Relaxed structures: P-6m2 NbN(10-10) on Pm-3m Ni3Si(110)

6 cells of NbN(10-10) on 3 of Ni3Si(110), with [0001] along [1-11]; the film is strained by +4.2% and −4.2% in the plane and +0.0% along its normal. The learned potential PET-MAD placed the film on the substrate, for up to three pairs of terminations. DFT then relaxed up to 6 Å on each side of the interface, with the rest of the substrate held and the rest of the film rigid, and the same atoms of each slab alone.

The interface (30 N, 30 Nb, 45 Ni and 15 Si atoms), relaxed in r2SCAN+rVV10:
120
Lattice="3.4579 4.8902 0 -6.9158 4.8902 0 0 0 38.4" pbc="T T F"
Ni -0.001 0.004 7.43
Ni -3.458 4.894 7.43
Ni -0.001 4.894 7.43
Si -3.457 2.448 7.528
Si 0.001 2.448 7.528
Si -3.457 7.338 7.528
Ni -1.729 1.234 8.538
Ni -1.73 3.662 8.538
Ni 1.728 3.662 8.538
Ni -5.187 6.124 8.538
Ni -1.729 6.124 8.538
Ni -1.73 8.552 8.538
Si 0.002 0.002 9.794
Ni -3.458 2.447 9.845
Ni 0 2.447 9.845
Si -3.456 4.892 9.794
Si 0.002 4.892 9.794
Ni -3.458 7.337 9.845
Ni -5.187 3.673 11.019
Ni -1.729 3.673 11.019
Ni 1.729 3.673 11.019
Ni -5.187 6.108 11.018
Ni -1.729 6.108 11.018
Ni 1.728 6.108 11.018
Ni 0 0 12.239
Si -3.458 2.445 12.239
Si 0 2.445 12.239
Ni -3.458 4.89 12.239
Ni 0 4.89 12.239
Si -3.458 7.335 12.239
Ni 1.738 3.662 13.43
Ni 1.721 6.116 13.431
Ni -1.743 3.687 13.49
Ni -5.172 6.092 13.49
Ni -1.728 6.116 13.462
Ni -1.729 8.553 13.462
Ni 0.001 2.443 14.63
Ni -3.448 2.448 14.693
Si -3.457 4.888 14.714
Si -0.005 4.894 14.666
Ni -3.465 7.329 14.693
Si -3.451 9.772 14.666
Ni -1.678 1.234 15.841
Ni 1.681 3.65 15.841
Ni -5.171 3.658 15.908
Ni -1.742 6.116 15.908
Ni -1.706 3.651 15.996
Ni -5.207 6.124 15.998
Si 0.001 2.44 17.016
Ni 0.091 5.016 17.022
Ni -3.546 9.646 17.022
Si -3.464 2.454 17.133
Ni -3.457 4.886 17.121
Si -3.444 7.317 17.132
Ni -1.708 1.413 18.273
Ni 1.714 3.458 18.27
Ni -5.068 3.642 18.338
Ni -1.844 6.123 18.337
Ni -1.201 3.804 18.452
Ni -5.718 5.963 18.458
N -2.016 1.993 20.043
N 2.019 2.856 20.038
N -4.353 3.638 20.088
N -0.354 4.427 20.075
N -6.558 5.314 20.075
N -2.559 6.103 20.087
Nb 0.001 2.425 20.734
Nb 1.731 4.87 20.728
Nb -0.583 6.487 20.75
Nb -2.87 8.142 20.749
Nb -2.32 4.05 20.776
Nb -4.591 5.69 20.775
N -0.861 1.206 22.47
N -3.168 2.827 22.479
N 0.865 3.643 22.469
N -5.473 4.462 22.493
N -1.438 5.277 22.493
N -3.744 6.912 22.478
Nb -1.15 3.238 23.335
Nb -3.456 4.87 23.342
Nb 0.58 5.682 23.327
Nb -5.762 6.501 23.334
Nb -1.727 7.315 23.334
Nb -4.033 8.947 23.326
N -2.014 2.017 25.043
N -4.319 3.647 25.043
N -0.285 4.462 25.043
N -6.625 5.277 25.043
N -2.59 6.092 25.043
N -4.896 7.722 25.043
Nb -0.001 2.425 25.898
Nb -2.306 4.055 25.898
Nb 1.728 4.87 25.898
Nb -4.611 5.685 25.898
Nb -0.577 6.5 25.898
Nb -2.882 8.13 25.898
N -0.869 1.204 27.593
N -3.175 2.834 27.593
N 0.86 3.649 27.593
N -5.48 4.464 27.593
N -1.446 5.279 27.593
N -3.751 6.909 27.593
Nb -1.158 3.241 28.463
Nb -3.463 4.871 28.463
Nb 0.571 5.686 28.463
Nb -5.769 6.501 28.463
Nb -1.734 7.316 28.463
Nb -4.04 8.946 28.463
N -2.019 2.021 30.145
N -4.324 3.651 30.145
N -0.29 4.466 30.145
N -6.629 5.281 30.145
N -2.595 6.096 30.145
N -4.9 7.726 30.145
Nb -0.001 2.431 30.994
Nb -2.306 4.061 30.994
Nb 1.728 4.876 30.994
Nb -4.611 5.691 30.994
Nb -0.577 6.506 30.994
Nb -2.882 8.136 30.994

The strained slab of P-6m2 NbN(10-10) alone (30 N and 30 Nb atoms), relaxed in r2SCAN+rVV10:
60
Lattice="3.4579 4.8902 0 -6.9158 4.8902 0 0 0 24" pbc="T T F"
N -2.01 2.01 6.544
N -4.316 3.64 6.544
N -0.282 4.456 6.544
N -6.621 5.271 6.544
N -2.587 6.086 6.544
N -4.892 7.716 6.544
Nb 0.007 2.419 7.149
Nb -2.298 4.049 7.149
Nb 1.736 4.864 7.15
Nb -4.604 5.679 7.149
Nb -0.569 6.495 7.149
Nb -2.875 8.125 7.149
N -0.858 1.195 8.93
N -3.164 2.825 8.93
N 0.871 3.64 8.93
N -5.469 4.455 8.93
N -1.435 5.271 8.93
N -3.74 6.901 8.93
Nb -1.146 3.233 9.774
Nb -3.451 4.863 9.774
Nb 0.583 5.678 9.774
Nb -5.757 6.493 9.774
Nb -1.723 7.308 9.774
Nb -4.028 8.938 9.774
N -2.011 2.011 11.494
N -4.316 3.641 11.494
N -0.282 4.456 11.494
N -6.621 5.271 11.494
N -2.587 6.086 11.494
N -4.892 7.716 11.494
Nb 0.003 2.419 12.349
Nb -2.302 4.049 12.349
Nb 1.732 4.864 12.349
Nb -4.608 5.679 12.349
Nb -0.574 6.494 12.349
Nb -2.879 8.124 12.349
N -0.866 1.198 14.043
N -3.171 2.828 14.043
N 0.863 3.643 14.043
N -5.476 4.458 14.043
N -1.442 5.273 14.043
N -3.748 6.903 14.043
Nb -1.155 3.235 14.914
Nb -3.46 4.865 14.914
Nb 0.574 5.68 14.914
Nb -5.765 6.495 14.914
Nb -1.731 7.31 14.914
Nb -4.036 8.94 14.914
N -2.015 2.015 16.595
N -4.321 3.645 16.595
N -0.286 4.46 16.595
N -6.626 5.275 16.595
N -2.592 6.09 16.595
N -4.897 7.72 16.595
Nb 0.003 2.425 17.444
Nb -2.303 4.055 17.444
Nb 1.731 4.87 17.444
Nb -4.608 5.685 17.444
Nb -0.574 6.5 17.444
Nb -2.879 8.13 17.444

The interface (30 N, 30 Nb, 45 Ni and 15 Si atoms), relaxed in r2SCAN+rVV10:
120
Lattice="3.4579 4.8902 0 -6.9158 4.8902 0 0 0 38.4" pbc="T T F"
Ni -5.186 4.085 7.078
Ni -1.728 4.085 7.078
Ni 1.73 4.085 7.078
Ni -3.457 2.481 8.057
Ni 0.001 2.481 8.057
Ni -3.457 7.371 8.057
Si 0.001 0.057 8.16
Si -3.457 4.947 8.16
Si 0.001 4.947 8.16
Ni -5.187 6.068 9.187
Ni -1.729 6.068 9.187
Ni 1.728 6.068 9.187
Ni -1.729 3.602 9.354
Ni 1.729 3.602 9.354
Ni -1.729 8.492 9.354
Ni -0.001 0.012 10.519
Si 0.002 2.437 10.496
Ni -3.459 4.903 10.519
Ni -0.001 4.903 10.519
Si -3.455 7.327 10.496
Si 0.002 7.327 10.496
Ni -1.729 1.244 11.698
Ni -5.187 3.684 11.748
Ni -1.729 3.684 11.748
Ni 1.729 3.684 11.748
Ni -5.187 6.135 11.698
Ni -1.729 6.135 11.698
Si 0 0 12.94
Ni -3.458 2.445 12.94
Ni 0 2.445 12.94
Si -3.458 4.89 12.94
Si 0 4.89 12.94
Ni -3.458 7.335 12.94
Ni -1.69 3.679 14.147
Ni -5.197 6.094 14.098
Ni -1.75 8.563 14.145
Ni -1.732 1.252 14.207
Ni 1.707 3.659 14.191
Ni -1.725 6.137 14.213
Ni -3.437 4.83 15.322
Si -3.456 7.343 15.332
Si 0.005 2.441 15.402
Ni 3.414 4.896 15.405
Ni -0.003 4.951 15.415
Si -0.023 7.318 15.44
Ni -5.099 6.134 16.432
Ni -1.781 8.458 16.547
Ni -1.696 3.592 16.555
Ni 1.702 3.602 16.668
Ni -1.73 1.23 16.793
Ni -1.934 6.068 16.833
Si 0.247 0.35 17.728
Si -3.689 4.69 17.657
Si -0.076 4.977 17.7
Ni 0.011 2.678 18.495
Ni -0.431 7.29 18.478
Ni -4.763 6.369 18.722
Ni -2.813 8.092 18.664
Ni -1.901 4.196 18.789
Ni 1.871 4.547 18.783
N 0.145 2.666 20.419
N -0.395 6.797 20.392
N 1.896 5.12 20.525
N -4.441 5.947 20.504
N -2.728 8.369 20.493
N -2.133 4.327 20.572
Nb -1.853 2.277 21.102
Nb -4.155 3.898 21.108
Nb -0.113 4.72 21.103
Nb -6.459 5.534 21.104
Nb -2.419 6.354 21.116
Nb -4.731 7.976 21.143
N 0.734 5.939 22.843
N -1.562 7.568 22.842
N 1.308 1.858 22.852
N -0.984 3.493 22.851
N 3.044 4.308 22.866
N -3.297 5.126 22.861
Nb -0.703 1.456 23.697
Nb -3.007 3.086 23.697
Nb 1.025 3.903 23.703
Nb -5.314 4.717 23.7
Nb -1.278 5.53 23.7
Nb -3.582 7.16 23.706
N 0.164 2.678 25.409
N -2.142 4.309 25.409
N 1.893 5.123 25.409
N -4.447 5.939 25.409
N -0.413 6.754 25.409
N -2.718 8.384 25.409
Nb 0.448 0.641 26.264
Nb -1.857 2.272 26.264
Nb 2.177 3.086 26.264
Nb -4.162 3.902 26.264
Nb -0.128 4.717 26.264
Nb -2.433 6.347 26.264
N 1.308 1.865 27.958
N -0.997 3.495 27.958
N 3.037 4.311 27.958
N -3.302 5.126 27.958
N 0.732 5.941 27.958
N -1.573 7.571 27.958
Nb -0.709 1.457 28.828
Nb -3.015 3.087 28.828
Nb 1.02 3.902 28.828
Nb -5.32 4.718 28.828
Nb -1.286 5.533 28.828
Nb -3.591 7.163 28.828
N 0.159 2.682 30.51
N -2.146 4.312 30.51
N 1.888 5.127 30.51
N -4.451 5.942 30.51
N -0.417 6.758 30.51
N -2.722 8.387 30.51
Nb 0.448 0.648 31.359
Nb -1.857 2.278 31.359
Nb 2.177 3.093 31.359
Nb -4.163 3.908 31.359
Nb -0.128 4.723 31.359
Nb -2.434 6.353 31.359

The interface (30 N, 30 Nb, 45 Ni and 15 Si atoms), relaxed in r2SCAN+rVV10:
120
Lattice="3.4579 4.8902 0 -6.9158 4.8902 0 0 0 38.4" pbc="T T F"
Ni -5.185 3.703 7.423
Ni -1.727 3.703 7.423
Ni 1.731 3.703 7.423
Ni -5.186 6.084 7.424
Ni -1.728 6.084 7.424
Ni 1.73 6.084 7.424
Si 0.003 0.003 8.482
Si -3.455 4.893 8.482
Si 0.003 4.893 8.482
Ni -3.457 2.448 8.564
Ni 0.001 2.448 8.564
Ni -3.457 7.338 8.564
Ni -1.729 1.224 9.784
Ni -5.186 3.669 9.786
Ni -1.728 3.669 9.786
Ni 1.73 3.669 9.786
Ni -5.187 6.115 9.784
Ni -1.729 6.115 9.784
Ni 0 0.001 10.977
Si -3.455 2.446 10.978
Si 0.002 2.446 10.978
Ni -3.458 4.891 10.977
Ni 0 4.891 10.977
Si -3.455 7.337 10.978
Ni -1.729 1.223 12.197
Ni -5.187 3.668 12.197
Ni -1.729 3.668 12.197
Ni 1.729 3.668 12.197
Ni -5.187 6.113 12.197
Ni -1.729 6.113 12.197
Si -0.002 0.007 13.421
Ni -3.466 2.47 13.429
Ni 0.002 2.458 13.386
Si -3.455 4.901 13.355
Si 0.011 4.901 13.422
Ni -3.437 7.331 13.435
Ni -1.721 3.696 14.602
Ni -5.185 6.128 14.595
Ni 1.785 3.675 14.688
Ni -1.664 6.135 14.682
Ni 1.684 6.135 14.675
Ni -1.762 8.572 14.68
Si -0.007 2.463 15.68
Ni -3.451 4.928 15.733
Ni -0.012 0.12 15.889
Si -3.451 2.488 15.906
Ni 0.049 4.816 15.911
Si -3.431 7.361 15.904
Ni -1.772 3.723 17.038
Ni -5.118 6.17 17.027
Ni -1.594 6.177 17.186
Ni -1.838 8.59 17.193
Ni 1.989 3.755 17.325
Ni 1.549 6.13 17.282
Ni 0.025 2.526 17.923
Si -3.453 4.934 17.957
Si 0.13 0.265 18.302
Si -0.071 4.782 18.304
Ni -3.307 2.792 18.678
Ni -3.54 7.071 18.682
N -0.231 4.601 20.085
N -6.594 5.321 20.082
N -2.039 2.144 20.178
N -4.237 3.698 20.215
N -2.582 6.225 20.223
N -4.78 7.777 20.177
Nb 0.05 2.517 20.771
Nb 1.776 4.962 20.837
Nb -2.268 4.141 20.881
Nb -4.55 5.784 20.883
Nb -0.531 6.613 20.924
Nb -2.83 8.202 20.918
N -0.813 1.292 22.539
N 0.914 3.747 22.538
N -3.114 2.931 22.617
N -5.425 4.568 22.591
N -1.393 5.359 22.593
N -3.701 7 22.617
Nb 1.198 1.71 23.423
Nb -1.097 3.329 23.422
Nb 2.927 4.154 23.433
Nb -3.408 4.965 23.446
Nb 0.631 5.776 23.435
Nb -1.68 7.41 23.46
N 0.34 0.482 25.143
N -1.966 2.112 25.143
N 2.069 2.927 25.143
N -4.271 3.742 25.143
N -0.237 4.557 25.143
N -2.542 6.187 25.143
Nb 0.048 2.52 25.998
Nb -2.257 4.15 25.998
Nb 1.777 4.965 25.998
Nb -4.563 5.78 25.998
Nb -0.528 6.595 25.998
Nb -2.834 8.225 25.998
N -0.821 1.299 27.693
N -3.126 2.929 27.693
N 0.908 3.744 27.693
N -5.431 4.559 27.693
N -1.397 5.374 27.693
N -3.702 7.004 27.693
Nb 1.196 1.706 28.563
Nb -1.11 3.336 28.563
Nb 2.925 4.151 28.563
Nb -3.415 4.966 28.563
Nb 0.619 5.781 28.563
Nb -1.686 7.411 28.563
N 0.335 0.486 30.245
N -1.97 2.116 30.245
N 2.064 2.931 30.245
N -4.276 3.746 30.245
N -0.241 4.561 30.245
N -2.547 6.191 30.245
Nb 0.048 2.526 31.094
Nb -2.258 4.157 31.094
Nb 1.777 4.972 31.094
Nb -4.563 5.787 31.094
Nb -0.529 6.602 31.094
Nb -2.834 8.232 31.094
